Relaxed structures: TaNbPt2Pd8

A uniaxial stress strained TaNbPt2Pd8 along [100]. Positive strain is tensile. Indices refer to the conventional cell of the ordered crystal (C2/m). The atoms and the rest of the lattice relaxed, so that the only stress is the imposed one.

TaNbPt2Pd8 (C2/m), +1.5% uniaxial strain along [100], relaxed in r2SCAN:
{"group": "C2/m", "cell": {"a": 7.988, "b": 7.906, "c": 6.158, "beta": 108.92}, "sites": [["Nb", "2b", 0, 0.5, 0], ["Pd", "4i", 0.1693, 0, 0.6789], ["Pd", "4i", 0.1701, 0.5, 0.6783], ["Pd", "8j", 0.0821, 0.2493, 0.3288], ["Pt", "4e", 0.25, 0.25, 0], ["Ta", "2a", 0, 0, 0]]}

TaNbPt2Pd8 (C2/m), +1.5% uniaxial strain along [100], relaxed in PBEsol:
{"group": "C2/m", "cell": {"a": 7.943, "b": 7.858, "c": 6.106, "beta": 108.98}, "sites": [["Nb", "2b", 0, 0.5, 0], ["Pd", "4i", 0.1691, 0, 0.6774], ["Pd", "4i", 0.1696, 0.5, 0.677], ["Pd", "8j", 0.0824, 0.2496, 0.3296], ["Pt", "4e", 0.25, 0.25, 0], ["Ta", "2a", 0, 0, 0]]}

TaNbPt2Pd8 (C2/m), +1.5% uniaxial strain along [100], relaxed in HSE06:
{"group": "C2/m", "cell": {"a": 7.982, "b": 7.898, "c": 6.147, "beta": 108.93}, "sites": [["Nb", "2b", 0, 0.5, 0], ["Pd", "4i", 0.1701, 0, 0.6809], ["Pd", "4i", 0.1703, 0.5, 0.6805], ["Pd", "8j", 0.0818, 0.2494, 0.3274], ["Pt", "4e", 0.25, 0.25, 0], ["Ta", "2a", 0, 0, 0]]}

TaNbPt2Pd8 (C2/m), +3% uniaxial strain along [100], relaxed in r2SCAN:
{"group": "C2/m", "cell": {"a": 8.106, "b": 7.868, "c": 6.136, "beta": 109.28}, "sites": [["Nb", "2b", 0, 0.5, 0], ["Pd", "4i", 0.1692, 0, 0.6783], ["Pd", "4i", 0.1699, 0.5, 0.6777], ["Pd", "8j", 0.0819, 0.2493, 0.3279], ["Pt", "4e", 0.25, 0.25, 0], ["Ta", "2a", 0, 0, 0]]}

TaNbPt2Pd8 (C2/m), +3% uniaxial strain along [100], relaxed in PBEsol:
{"group": "C2/m", "cell": {"a": 8.06, "b": 7.82, "c": 6.087, "beta": 109.34}, "sites": [["Nb", "2b", 0, 0.5, 0], ["Pd", "4i", 0.1689, 0, 0.6769], ["Pd", "4i", 0.1695, 0.5, 0.6765], ["Pd", "8j", 0.0822, 0.2495, 0.3288], ["Pt", "4e", 0.25, 0.25, 0], ["Ta", "2a", 0, 0, 0]]}

TaNbPt2Pd8 (C2/m), +3% uniaxial strain along [100], relaxed in HSE06:
{"group": "C2/m", "cell": {"a": 8.1, "b": 7.862, "c": 6.123, "beta": 109.3}, "sites": [["Nb", "2b", 0, 0.5, 0], ["Pd", "4i", 0.17, 0, 0.6802], ["Pd", "4i", 0.1701, 0.5, 0.6798], ["Pd", "8j", 0.0816, 0.2493, 0.3264], ["Pt", "4e", 0.25, 0.25, 0], ["Ta", "2a", 0, 0, 0]]}

TaNbPt2Pd8 (C2/m), +4.5% uniaxial strain along [100], relaxed in r2SCAN:
{"group": "C2/m", "cell": {"a": 8.224, "b": 7.835, "c": 6.117, "beta": 109.64}, "sites": [["Nb", "2b", 0, 0.5, 0], ["Pd", "4i", 0.169, 0, 0.6777], ["Pd", "4i", 0.1698, 0.5, 0.677], ["Pd", "8j", 0.0817, 0.2492, 0.327], ["Pt", "4e", 0.25, 0.25, 0], ["Ta", "2a", 0, 0, 0]]}

TaNbPt2Pd8 (C2/m), +4.5% uniaxial strain along [100], relaxed in PBEsol:
{"group": "C2/m", "cell": {"a": 8.178, "b": 7.788, "c": 6.068, "beta": 109.7}, "sites": [["Nb", "2b", 0, 0.5, 0], ["Pd", "4i", 0.1688, 0, 0.6764], ["Pd", "4i", 0.1694, 0.5, 0.6759], ["Pd", "8j", 0.082, 0.2495, 0.328], ["Pt", "4e", 0.25, 0.25, 0], ["Ta", "2a", 0, 0, 0]]}

TaNbPt2Pd8 (C2/m), +4.5% uniaxial strain along [100], relaxed in HSE06:
{"group": "C2/m", "cell": {"a": 8.218, "b": 7.831, "c": 6.102, "beta": 109.67}, "sites": [["Nb", "2b", 0, 0.5, 0], ["Pd", "4i", 0.1698, 0, 0.6795], ["Pd", "4i", 0.1699, 0.5, 0.679], ["Pd", "8j", 0.0813, 0.2493, 0.3254], ["Pt", "4e", 0.25, 0.25, 0], ["Ta", "2a", 0, 0, 0]]}

TaNbPt2Pd8 (C2/m), +4.5% uniaxial strain along [100], other dimensions held, relaxed in r2SCAN:
{"group": "C2/m", "cell": {"a": 8.224, "b": 7.95, "c": 6.208, "beta": 109.33}, "sites": [["Nb", "2b", 0, 0.5, 0], ["Pd", "4i", 0.1697, 0, 0.6809], ["Pd", "4i", 0.1707, 0.5, 0.6802], ["Pd", "8j", 0.0813, 0.2491, 0.3257], ["Pt", "4e", 0.25, 0.25, 0], ["Ta", "2a", 0, 0, 0]]}

TaNbPt2Pd8 (C2/m), +4.5% uniaxial strain along [100], other dimensions held, relaxed in PBEsol:
{"group": "C2/m", "cell": {"a": 8.178, "b": 7.9, "c": 6.157, "beta": 109.4}, "sites": [["Nb", "2b", 0, 0.5, 0], ["Pd", "4i", 0.1694, 0, 0.6791], ["Pd", "4i", 0.1701, 0.5, 0.6786], ["Pd", "8j", 0.0817, 0.2494, 0.327], ["Pt", "4e", 0.25, 0.25, 0], ["Ta", "2a", 0, 0, 0]]}

TaNbPt2Pd8 (C2/m), +4.5% uniaxial strain along [100], other dimensions held, relaxed in HSE06:
{"group": "C2/m", "cell": {"a": 8.218, "b": 7.936, "c": 6.199, "beta": 109.34}, "sites": [["Nb", "2b", 0, 0.5, 0], ["Pd", "4i", 0.1706, 0, 0.683], ["Pd", "4i", 0.1709, 0.5, 0.6826], ["Pd", "8j", 0.0809, 0.2492, 0.3238], ["Pt", "4e", 0.25, 0.25, 0], ["Ta", "2a", 0, 0, 0]]}
